Relaxed structures from a DFT study of CCHCH2CHCCHCH2CO adsorbed on Ir(111)

They can include metastable forms and reference structures, such as a clean host or a free molecule. Learned potentials proposed many of the starting structures, and made any amorphous part.

A slab (C8H7Ir96O), relaxed in rev-vdW-DF2 with the first 64 atoms held:
112
Lattice="10.9144 0 0 -5.4572 9.4522 0 0 0 27.5" pbc="T T F"
Ir 1.364 0.788 6
Ir 4.093 0.788 6
Ir 6.822 0.788 6
Ir 9.55 0.788 6
Ir 0 3.151 6
Ir 2.729 3.151 6
Ir 5.457 3.151 6
Ir 8.186 3.151 6
Ir -1.364 5.514 6
Ir 1.364 5.514 6
Ir 4.093 5.514 6
Ir 6.822 5.514 6
Ir -2.729 7.877 6
Ir 0 7.877 6
Ir 2.729 7.877 6
Ir 5.457 7.877 6
Ir 0 0 8.228
Ir 2.729 0 8.228
Ir 5.457 0 8.228
Ir 8.186 0 8.228
Ir -1.364 2.363 8.228
Ir 1.364 2.363 8.228
Ir 4.093 2.363 8.228
Ir 6.822 2.363 8.228
Ir -2.729 4.726 8.228
Ir 0 4.726 8.228
Ir 2.729 4.726 8.228
Ir 5.457 4.726 8.228
Ir -4.093 7.089 8.228
Ir -1.364 7.089 8.228
Ir 1.364 7.089 8.228
Ir 4.093 7.089 8.228
Ir 0 1.575 10.456
Ir 2.729 1.575 10.456
Ir 5.457 1.575 10.456
Ir 8.186 1.575 10.456
Ir -1.364 3.938 10.456
Ir 1.364 3.938 10.456
Ir 4.093 3.938 10.456
Ir 6.822 3.938 10.456
Ir -2.729 6.301 10.456
Ir 0 6.301 10.456
Ir 2.729 6.301 10.456
Ir 5.457 6.301 10.456
Ir -4.093 8.665 10.456
Ir -1.364 8.665 10.456
Ir 1.364 8.665 10.456
Ir 4.093 8.665 10.456
Ir 1.364 0.788 12.684
Ir 4.093 0.788 12.684
Ir 6.822 0.788 12.684
Ir 9.55 0.788 12.684
Ir 0 3.151 12.684
Ir 2.729 3.151 12.684
Ir 5.457 3.151 12.684
Ir 8.186 3.151 12.684
Ir -1.364 5.514 12.684
Ir 1.364 5.514 12.684
Ir 4.093 5.514 12.684
Ir 6.822 5.514 12.684
Ir -2.729 7.877 12.684
Ir 0 7.877 12.684
Ir 2.729 7.877 12.684
Ir 5.457 7.877 12.684
Ir 2.751 0.008 14.922
Ir 5.466 0.015 14.89
Ir 8.172 0.009 14.89
Ir 1.381 2.363 14.889
Ir 4.097 2.361 14.925
Ir 6.798 2.354 14.932
Ir 9.542 2.357 14.888
Ir 0.012 4.728 14.889
Ir 2.751 4.717 14.926
Ir 5.46 4.711 14.91
Ir 8.186 4.72 14.889
Ir -4.079 7.079 14.906
Ir -1.375 7.086 14.943
Ir 1.362 7.105 14.9
Ir 4.095 7.084 14.875
Ir -5.453 9.451 14.895
Ir 0 1.57 17.067
Ir 2.667 1.552 17.147
Ir 8.242 1.593 17.075
Ir -1.31 3.919 17.059
Ir 1.362 3.941 17.068
Ir 6.879 3.973 17.139
Ir -2.687 6.304 17.127
Ir 0.031 6.257 17.068
Ir 2.734 6.321 17.08
Ir 5.42 6.354 17.059
Ir -1.397 8.629 17.129
Ir -4.118 8.668 17.069
Ir 4.092 8.666 17.077
Ir 4.082 3.989 17.25
Ir 1.418 8.642 17.176
Ir 5.515 1.647 17.324
C 0.068 9.408 18.414
C 4.403 2.508 18.836
C 6.868 4.824 18.913
C 3.224 1.689 19.188
O -3.232 5.764 19.18
C -0.956 8.921 19.271
C 4.571 3.823 19.39
H 2.461 2.269 19.735
H -0.785 7.966 19.781
C 3.51 0.391 19.936
C 5.868 4.395 19.948
H 3.711 4.141 19.995
H -2.893 9.295 20.083
H 6.356 3.635 20.59
H 5.648 5.267 20.587
H 3.885 0.643 20.953

A slab (C8H7Ir96O), relaxed in rev-vdW-DF2 with the first 64 atoms held:
112
Lattice="10.9144 0 0 -5.4572 9.4522 0 0 0 27.5" pbc="T T F"
Ir 1.364 0.788 6
Ir 4.093 0.788 6
Ir 6.822 0.788 6
Ir 9.55 0.788 6
Ir 0 3.151 6
Ir 2.729 3.151 6
Ir 5.457 3.151 6
Ir 8.186 3.151 6
Ir -1.364 5.514 6
Ir 1.364 5.514 6
Ir 4.093 5.514 6
Ir 6.822 5.514 6
Ir -2.729 7.877 6
Ir 0 7.877 6
Ir 2.729 7.877 6
Ir 5.457 7.877 6
Ir 0 0 8.228
Ir 2.729 0 8.228
Ir 5.457 0 8.228
Ir 8.186 0 8.228
Ir -1.364 2.363 8.228
Ir 1.364 2.363 8.228
Ir 4.093 2.363 8.228
Ir 6.822 2.363 8.228
Ir -2.729 4.726 8.228
Ir 0 4.726 8.228
Ir 2.729 4.726 8.228
Ir 5.457 4.726 8.228
Ir -4.093 7.089 8.228
Ir -1.364 7.089 8.228
Ir 1.364 7.089 8.228
Ir 4.093 7.089 8.228
Ir 0 1.575 10.456
Ir 2.729 1.575 10.456
Ir 5.457 1.575 10.456
Ir 8.186 1.575 10.456
Ir -1.364 3.938 10.456
Ir 1.364 3.938 10.456
Ir 4.093 3.938 10.456
Ir 6.822 3.938 10.456
Ir -2.729 6.301 10.456
Ir 0 6.301 10.456
Ir 2.729 6.301 10.456
Ir 5.457 6.301 10.456
Ir -4.093 8.665 10.456
Ir -1.364 8.665 10.456
Ir 1.364 8.665 10.456
Ir 4.093 8.665 10.456
Ir 1.364 0.788 12.684
Ir 4.093 0.788 12.684
Ir 6.822 0.788 12.684
Ir 9.55 0.788 12.684
Ir 0 3.151 12.684
Ir 2.729 3.151 12.684
Ir 5.457 3.151 12.684
Ir 8.186 3.151 12.684
Ir -1.364 5.514 12.684
Ir 1.364 5.514 12.684
Ir 4.093 5.514 12.684
Ir 6.822 5.514 12.684
Ir -2.729 7.877 12.684
Ir 0 7.877 12.684
Ir 2.729 7.877 12.684
Ir 5.457 7.877 12.684
Ir -1.357 2.368 14.893
Ir 1.369 2.371 14.897
Ir 4.096 2.361 14.889
Ir 6.825 2.359 14.889
Ir -2.704 4.732 14.897
Ir 0.02 4.749 14.935
Ir 2.728 4.735 14.91
Ir 5.46 4.725 14.886
Ir -4.082 7.084 14.903
Ir -1.352 7.075 14.892
Ir 1.363 7.085 14.92
Ir 4.077 7.071 14.925
Ir -2.717 9.441 14.905
Ir 0.006 9.425 14.922
Ir 2.729 9.435 14.895
Ir 5.458 9.448 14.898
Ir -0.001 1.552 17.082
Ir 2.754 1.556 17.06
Ir 5.479 1.594 17.07
Ir 8.198 1.575 17.067
Ir -1.37 3.887 17.07
Ir 4.145 3.906 17.065
Ir 6.842 3.936 17.076
Ir 5.485 6.282 17.078
Ir -4.126 8.674 17.066
Ir -1.377 8.715 17.129
Ir 1.386 8.729 17.147
Ir 4.114 8.663 17.071
Ir 1.381 3.865 17.161
Ir -2.757 6.273 17.174
Ir 2.797 6.265 17.233
Ir 0.056 6.227 17.32
C -1.41 7.054 18.415
C 1.36 6.768 18.831
C 1.357 3.627 19.161
C 1.238 8.192 19.192
C -1.325 8.176 19.279
C 2.431 5.964 19.358
O 0.716 2.766 19.737
H 2.121 8.564 19.738
H -2.238 8.491 19.795
C 2.265 4.577 19.929
C -0.032 8.583 19.942
H 3.249 4.072 19.969
H 3.151 6.546 19.953
H 5.419 0.223 20.092
H 1.896 4.648 20.971
H 0.003 8.127 20.956

A slab (C8H7Ir96O), relaxed in rev-vdW-DF2 with the first 64 atoms held:
112
Lattice="10.9144 0 0 -5.4572 9.4522 0 0 0 27.5" pbc="T T F"
Ir 1.364 0.788 6
Ir 4.093 0.788 6
Ir 6.822 0.788 6
Ir 9.55 0.788 6
Ir 0 3.151 6
Ir 2.729 3.151 6
Ir 5.457 3.151 6
Ir 8.186 3.151 6
Ir -1.364 5.514 6
Ir 1.364 5.514 6
Ir 4.093 5.514 6
Ir 6.822 5.514 6
Ir -2.729 7.877 6
Ir 0 7.877 6
Ir 2.729 7.877 6
Ir 5.457 7.877 6
Ir 0 0 8.228
Ir 2.729 0 8.228
Ir 5.457 0 8.228
Ir 8.186 0 8.228
Ir -1.364 2.363 8.228
Ir 1.364 2.363 8.228
Ir 4.093 2.363 8.228
Ir 6.822 2.363 8.228
Ir -2.729 4.726 8.228
Ir 0 4.726 8.228
Ir 2.729 4.726 8.228
Ir 5.457 4.726 8.228
Ir -4.093 7.089 8.228
Ir -1.364 7.089 8.228
Ir 1.364 7.089 8.228
Ir 4.093 7.089 8.228
Ir 0 1.575 10.456
Ir 2.729 1.575 10.456
Ir 5.457 1.575 10.456
Ir 8.186 1.575 10.456
Ir -1.364 3.938 10.456
Ir 1.364 3.938 10.456
Ir 4.093 3.938 10.456
Ir 6.822 3.938 10.456
Ir -2.729 6.301 10.456
Ir 0 6.301 10.456
Ir 2.729 6.301 10.456
Ir 5.457 6.301 10.456
Ir -4.093 8.665 10.456
Ir -1.364 8.665 10.456
Ir 1.364 8.665 10.456
Ir 4.093 8.665 10.456
Ir 1.364 0.788 12.684
Ir 4.093 0.788 12.684
Ir 6.822 0.788 12.684
Ir 9.55 0.788 12.684
Ir 0 3.151 12.684
Ir 2.729 3.151 12.684
Ir 5.457 3.151 12.684
Ir 8.186 3.151 12.684
Ir -1.364 5.514 12.684
Ir 1.364 5.514 12.684
Ir 4.093 5.514 12.684
Ir 6.822 5.514 12.684
Ir -2.729 7.877 12.684
Ir 0 7.877 12.684
Ir 2.729 7.877 12.684
Ir 5.457 7.877 12.684
Ir 5.462 0.007 14.885
Ir 8.187 0.013 14.901
Ir -1.359 2.377 14.892
Ir 1.374 2.383 14.902
Ir 4.112 2.366 14.899
Ir 6.826 2.38 14.928
Ir -0.006 4.734 14.892
Ir 2.724 4.716 14.936
Ir 5.466 4.723 14.917
Ir 8.177 4.72 14.924
Ir -1.386 7.079 14.912
Ir 1.369 7.086 14.892
Ir 4.109 7.077 14.896
Ir 6.823 7.06 14.918
Ir -2.72 9.445 14.893
Ir -5.45 9.45 14.882
Ir 0.023 1.535 17.053
Ir 2.717 1.54 17.071
Ir 8.255 1.546 17.083
Ir -1.299 3.919 17.141
Ir 1.389 3.923 17.132
Ir 2.733 6.325 17.064
Ir 0.038 6.37 17.057
Ir -4.077 8.682 17.067
Ir -1.347 8.697 17.069
Ir 1.37 8.683 17.071
Ir 4.102 8.67 17.071
Ir 5.497 1.546 17.189
Ir 4.035 3.962 17.157
Ir -2.666 6.325 17.216
Ir 5.42 6.356 17.163
Ir 6.924 3.925 17.36
C 5.46 3.074 18.447
C 7.065 5.339 18.843
C -0.595 4.37 18.92
O 0.627 4.144 19.186
C 5.773 5.944 19.215
C 4.511 3.716 19.284
C -2.608 5.88 19.342
H 3.77 3.085 19.789
H 5.897 6.891 19.767
C -1.479 5.038 19.937
H -2.749 6.803 19.925
C 4.791 5.04 19.95
H 3.837 5.577 20.085
H -1.906 4.244 20.58
H -0.845 5.672 20.578
H 5.189 4.848 20.971

A slab (C8H7Ir96O), relaxed in rev-vdW-DF2 with the first 64 atoms held:
112
Lattice="10.9144 0 0 -5.4572 9.4522 0 0 0 27.5" pbc="T T F"
Ir 1.364 0.788 6
Ir 4.093 0.788 6
Ir 6.822 0.788 6
Ir 9.55 0.788 6
Ir 0 3.151 6
Ir 2.729 3.151 6
Ir 5.457 3.151 6
Ir 8.186 3.151 6
Ir -1.364 5.514 6
Ir 1.364 5.514 6
Ir 4.093 5.514 6
Ir 6.822 5.514 6
Ir -2.729 7.877 6
Ir 0 7.877 6
Ir 2.729 7.877 6
Ir 5.457 7.877 6
Ir 0 0 8.228
Ir 2.729 0 8.228
Ir 5.457 0 8.228
Ir 8.186 0 8.228
Ir -1.364 2.363 8.228
Ir 1.364 2.363 8.228
Ir 4.093 2.363 8.228
Ir 6.822 2.363 8.228
Ir -2.729 4.726 8.228
Ir 0 4.726 8.228
Ir 2.729 4.726 8.228
Ir 5.457 4.726 8.228
Ir -4.093 7.089 8.228
Ir -1.364 7.089 8.228
Ir 1.364 7.089 8.228
Ir 4.093 7.089 8.228
Ir 0 1.575 10.456
Ir 2.729 1.575 10.456
Ir 5.457 1.575 10.456
Ir 8.186 1.575 10.456
Ir -1.364 3.938 10.456
Ir 1.364 3.938 10.456
Ir 4.093 3.938 10.456
Ir 6.822 3.938 10.456
Ir -2.729 6.301 10.456
Ir 0 6.301 10.456
Ir 2.729 6.301 10.456
Ir 5.457 6.301 10.456
Ir -4.093 8.665 10.456
Ir -1.364 8.665 10.456
Ir 1.364 8.665 10.456
Ir 4.093 8.665 10.456
Ir 1.364 0.788 12.684
Ir 4.093 0.788 12.684
Ir 6.822 0.788 12.684
Ir 9.55 0.788 12.684
Ir 0 3.151 12.684
Ir 2.729 3.151 12.684
Ir 5.457 3.151 12.684
Ir 8.186 3.151 12.684
Ir -1.364 5.514 12.684
Ir 1.364 5.514 12.684
Ir 4.093 5.514 12.684
Ir 6.822 5.514 12.684
Ir -2.729 7.877 12.684
Ir 0 7.877 12.684
Ir 2.729 7.877 12.684
Ir 5.457 7.877 12.684
Ir 8.183 0.001 14.918
Ir 6.823 2.342 14.927
Ir 9.548 2.349 14.891
Ir 1.368 2.355 14.887
Ir 4.109 2.371 14.936
Ir -2.73 4.728 14.891
Ir 0.004 4.733 14.889
Ir 2.74 4.729 14.896
Ir 5.458 4.728 14.904
Ir -4.084 7.09 14.872
Ir -1.341 7.094 14.903
Ir 1.374 7.122 14.913
Ir 4.097 7.095 14.912
Ir -2.713 9.448 14.901
Ir 0.011 9.443 14.891
Ir 5.446 9.435 14.92
Ir 0.025 1.581 17.065
Ir 2.688 1.573 17.064
Ir 5.454 1.611 17.126
Ir 8.206 1.645 17.148
Ir -1.348 3.944 17.067
Ir 1.345 3.915 17.069
Ir 4.099 3.884 17.123
Ir 6.869 3.955 17.071
Ir 0.025 6.247 17.07
Ir 2.75 6.241 17.117
Ir -2.73 6.303 17.074
Ir -4.061 8.643 17.076
Ir 5.482 6.288 17.163
Ir -1.387 8.63 17.174
Ir 4.165 8.677 17.209
Ir 1.44 8.572 17.329
C -0.032 9.404 18.412
C 4.019 5.899 18.736
C 2.759 9.103 18.842
O 4.093 4.639 19.097
C 8.069 1.082 19.189
C 5.507 1.076 19.274
C 3.888 8.367 19.352
H 8.949 1.468 19.731
H 4.594 1.399 19.787
C 3.927 6.93 19.836
C 6.8 1.475 19.939
H 4.568 9.009 19.93
H 6.796 2.567 20.091
H 3.028 6.702 20.439
H 4.802 6.796 20.497
H 6.833 1.019 20.953

A slab (C8H7Ir96O), relaxed in rev-vdW-DF2 with the first 64 atoms held:
112
Lattice="10.9144 0 0 -5.4572 9.4522 0 0 0 27.5" pbc="T T F"
Ir 1.364 0.788 6
Ir 4.093 0.788 6
Ir 6.822 0.788 6
Ir 9.55 0.788 6
Ir 0 3.151 6
Ir 2.729 3.151 6
Ir 5.457 3.151 6
Ir 8.186 3.151 6
Ir -1.364 5.514 6
Ir 1.364 5.514 6
Ir 4.093 5.514 6
Ir 6.822 5.514 6
Ir -2.729 7.877 6
Ir 0 7.877 6
Ir 2.729 7.877 6
Ir 5.457 7.877 6
Ir 0 0 8.228
Ir 2.729 0 8.228
Ir 5.457 0 8.228
Ir 8.186 0 8.228
Ir -1.364 2.363 8.228
Ir 1.364 2.363 8.228
Ir 4.093 2.363 8.228
Ir 6.822 2.363 8.228
Ir -2.729 4.726 8.228
Ir 0 4.726 8.228
Ir 2.729 4.726 8.228
Ir 5.457 4.726 8.228
Ir -4.093 7.089 8.228
Ir -1.364 7.089 8.228
Ir 1.364 7.089 8.228
Ir 4.093 7.089 8.228
Ir 0 1.575 10.456
Ir 2.729 1.575 10.456
Ir 5.457 1.575 10.456
Ir 8.186 1.575 10.456
Ir -1.364 3.938 10.456
Ir 1.364 3.938 10.456
Ir 4.093 3.938 10.456
Ir 6.822 3.938 10.456
Ir -2.729 6.301 10.456
Ir 0 6.301 10.456
Ir 2.729 6.301 10.456
Ir 5.457 6.301 10.456
Ir -4.093 8.665 10.456
Ir -1.364 8.665 10.456
Ir 1.364 8.665 10.456
Ir 4.093 8.665 10.456
Ir 1.364 0.788 12.684
Ir 4.093 0.788 12.684
Ir 6.822 0.788 12.684
Ir 9.55 0.788 12.684
Ir 0 3.151 12.684
Ir 2.729 3.151 12.684
Ir 5.457 3.151 12.684
Ir 8.186 3.151 12.684
Ir -1.364 5.514 12.684
Ir 1.364 5.514 12.684
Ir 4.093 5.514 12.684
Ir 6.822 5.514 12.684
Ir -2.729 7.877 12.684
Ir 0 7.877 12.684
Ir 2.729 7.877 12.684
Ir 5.457 7.877 12.684
Ir 5.463 0.007 14.925
Ir 8.17 0.009 14.917
Ir 9.538 2.346 14.907
Ir 1.379 2.355 14.903
Ir 4.119 2.356 14.924
Ir 6.82 2.352 14.92
Ir 0.005 4.724 14.895
Ir 2.733 4.726 14.887
Ir 5.453 4.71 14.895
Ir 8.185 4.713 14.905
Ir -4.083 7.08 14.89
Ir -1.353 7.092 14.896
Ir 1.371 7.114 14.918
Ir 4.088 7.09 14.893
Ir -5.455 9.448 14.894
Ir -2.706 9.448 14.9
Ir 0.025 1.568 17.075
Ir 2.688 1.558 17.073
Ir -1.332 3.935 17.065
Ir 1.392 3.931 17.072
Ir 6.891 3.994 17.148
Ir -2.715 6.282 17.054
Ir 0.016 6.254 17.063
Ir 2.758 6.269 17.073
Ir 5.461 6.335 17.067
Ir 4.13 8.639 17.072
Ir -4.093 8.653 17.078
Ir 8.276 1.576 17.173
Ir 4.069 3.936 17.189
Ir -1.395 8.636 17.167
Ir 1.373 8.595 17.181
Ir 5.435 1.52 17.359
C 5.407 3.21 18.451
C 6.622 0.716 18.829
C 7.768 1.536 19.237
C -1.528 8.556 19.183
C 6.434 3.722 19.284
C 1.043 8.799 19.287
H 8.525 0.965 19.8
H 6.246 4.68 19.783
O -2.573 8.67 19.795
C -0.223 8.264 19.913
H 1.924 8.455 19.852
C 7.457 2.84 19.955
H -0.164 7.16 19.962
H 8.39 3.414 20.083
H 7.099 2.594 20.978
H -0.318 8.631 20.952
